Relaxed structures from a DFT study of a free-standing 0.75 nm thick (111) film of Mo3Al (Pm-3n); 11 atomic layers, both faces Al-terminated

They can include metastable forms, forms that only their symmetry keeps from distorting, and reference structures, such as a clean host or a free molecule. Many lattices were held, and may come from another functional.

A film (6 Al and 15 Mo atoms), relaxed in PBEsol:
21
Lattice="7.0005 0 0 3.5002 6.0626 0 0 0 22.1" pbc="T T F"
Al 3.5 2.021 7.636
Mo 6.298 1.508 8.416
Mo 9.546 4.701 8.416
Mo 5.157 5.917 8.416
Al 7 4.042 8.877
Mo 4.471 0.489 9.577
Mo 1.688 1.946 9.577
Mo 4.341 3.628 9.577
Al 0 0 10.541
Mo 6.145 2.559 11.05
Mo 8.712 4.042 11.05
Mo 6.145 5.524 11.05
Al 3.5 2.021 11.559
Mo 5.189 0.075 12.523
Mo 0.971 1.531 12.523
Mo 4.341 4.456 12.523
Al 7 4.042 13.223
Mo 2.798 0.513 13.684
Mo 5.157 2.166 13.684
Mo 2.546 3.383 13.684
Al 0 0 14.464

A film (6 Al and 15 Mo atoms), relaxed in r2SCAN:
21
Lattice="7.0005 0 0 3.5002 6.0626 0 0 0 22.1" pbc="T T F"
Al 3.5 2.021 7.613
Mo 6.306 1.519 8.374
Mo 9.532 4.702 8.374
Mo 5.163 5.904 8.374
Al 7 4.042 8.88
Mo 4.473 0.491 9.561
Mo 1.689 1.943 9.561
Mo 4.338 3.628 9.561
Al 0 0 10.529
Mo 6.142 2.555 11.05
Mo 8.717 4.042 11.05
Mo 6.142 5.529 11.05
Al 3.5 2.021 11.571
Mo 5.189 0.078 12.539
Mo 0.973 1.529 12.539
Mo 4.338 4.455 12.539
Al 7 4.042 13.22
Mo 2.806 0.502 13.726
Mo 5.163 2.179 13.726
Mo 2.532 3.382 13.726
Al 0 0 14.487
